Relaxed structures: β-Al0.5In0.5GaO3/β-In0.5Ga1.5O3 on β-In0.25Ga1.75O3(010)

Each layer is strained to the substrate's lattice, and an alloy is one ordered cell. In a superlattice, the layers' middles were held while the interfaces relaxed.

A superlattice of the two layers (Al7Ga35In14O84), relaxed in r2SCAN:
140
Lattice="5.861 0 0 -2.866 12.1013 0 0 0 21.9585" pbc="T T T"
Ga 4.382 1.035 0.018
O 2.733 1.921 0.049
O 0.262 10.181 0.05
Ga -1.386 11.066 0.018
O 0.179 1.853 0.055
O 2.817 10.249 0.055
O 4.343 3.968 1.546
Ga 0.031 4.877 1.539
Ga 2.964 7.225 1.539
O -1.348 8.134 1.546
O 4.366 0.031 1.563
Al 1.345 1.8 1.578
O 1.499 3.758 1.55
O 1.496 8.344 1.55
Al 1.651 10.302 1.578
O -1.371 12.07 1.562
Ga 4.391 1.036 3.111
O 0.2 1.837 3.116
O 2.724 1.914 3.111
In 2.977 4.08 3.105
O 0.111 5.87 3.103
O 2.884 6.231 3.103
In 0.018 8.021 3.105
O 0.272 10.187 3.112
O 2.795 10.264 3.116
Ga -1.395 11.065 3.111
O 4.368 0.038 4.662
Al 1.328 1.788 4.662
O 1.49 3.745 4.662
O 4.345 3.953 4.662
Ga 0.028 4.873 4.662
Ga 2.967 7.228 4.662
O -1.35 8.148 4.662
O 1.505 8.356 4.662
Al 1.667 10.313 4.662
O -1.373 12.063 4.662
Ga 4.389 1.033 6.216
O 0.199 1.833 6.216
O 2.722 1.909 6.216
In 2.975 4.069 6.216
O 0.111 5.876 6.216
O 2.884 6.225 6.216
In 0.02 8.032 6.216
O 0.273 10.192 6.216
O 2.796 10.269 6.216
Ga -1.393 11.069 6.216
O 4.36 0.026 7.763
Al 1.34 1.793 7.752
O 1.496 3.756 7.771
O 4.343 3.973 7.772
Ga 0.032 4.878 7.776
Ga 2.967 7.226 7.776
O -1.351 8.149 7.775
O 1.501 8.353 7.774
Al 1.664 10.304 7.762
O -1.376 12.059 7.772
Ga 4.374 1.021 9.313
O 0.165 1.854 9.265
O 2.731 1.923 9.27
In 2.984 4.083 9.334
O 0.103 5.879 9.336
O 2.882 6.237 9.34
In 0.015 8.026 9.336
O 0.268 10.188 9.329
O 2.784 10.263 9.321
Ga -1.403 11.051 9.317
O 4.368 0.045 10.885
Ga 1.295 1.806 10.869
O 1.512 3.816 10.899
O 4.349 3.96 10.9
Ga 0.02 4.901 10.907
Ga 2.96 7.228 10.906
O -1.349 8.134 10.901
O 1.492 8.347 10.896
Al 1.646 10.305 10.868
O -1.373 12.024 10.886
O 0.259 10.182 12.406
O 2.803 10.249 12.403
Ga -1.395 11.049 12.449
Ga 4.367 1.019 12.454
O 0.144 1.872 12.459
O 2.739 1.928 12.467
In 2.995 4.082 12.474
O 0.095 5.881 12.477
O 2.89 6.235 12.472
In 0.007 8.028 12.471
O 4.364 0.081 14.047
Ga 1.318 1.804 14.036
O 1.523 3.822 14.048
O 4.349 3.975 14.049
Ga 0.029 4.898 14.049
Ga 2.971 7.206 14.05
O -1.355 8.146 14.045
O 1.475 8.288 14.045
Ga 1.689 10.292 14.028
O -1.384 12.002 14.037
Ga 4.378 1.039 15.627
O 0.157 1.88 15.627
O 2.744 1.935 15.627
In 3 4.091 15.627
O 0.096 5.867 15.627
O 2.899 6.234 15.627
In -0.005 8.01 15.627
O 0.251 10.167 15.627
O 2.838 10.221 15.627
Ga -1.383 11.062 15.627
O 4.37 0.085 17.21
Ga 1.321 1.815 17.21
O 1.527 3.826 17.21
O 4.348 3.974 17.21
Ga 0.028 4.9 17.21
Ga 2.967 7.202 17.21
O -1.353 8.127 17.21
O 1.468 8.275 17.21
Ga 1.674 10.287 17.21
O -1.375 12.016 17.21
Ga 4.375 1.037 18.794
O 0.157 1.874 18.8
O 2.742 1.928 18.795
In 2.997 4.079 18.79
O 0.096 5.874 18.788
O 2.899 6.227 18.788
In -0.002 8.022 18.79
O 0.254 10.173 18.795
O 2.839 10.227 18.8
Ga -1.38 11.065 18.794
O 4.372 0.094 20.383
Ga 1.301 1.801 20.399
O 1.517 3.811 20.37
O 4.35 3.96 20.369
Ga 0.024 4.898 20.361
Ga 2.971 7.204 20.361
O -1.355 8.141 20.369
O 1.479 8.291 20.37
Ga 1.695 10.301 20.399
O -1.376 12.007 20.383
In 2.986 4.078 21.938
O 0.104 5.873 21.936
O 2.891 6.229 21.936
In 0.009 8.024 21.939
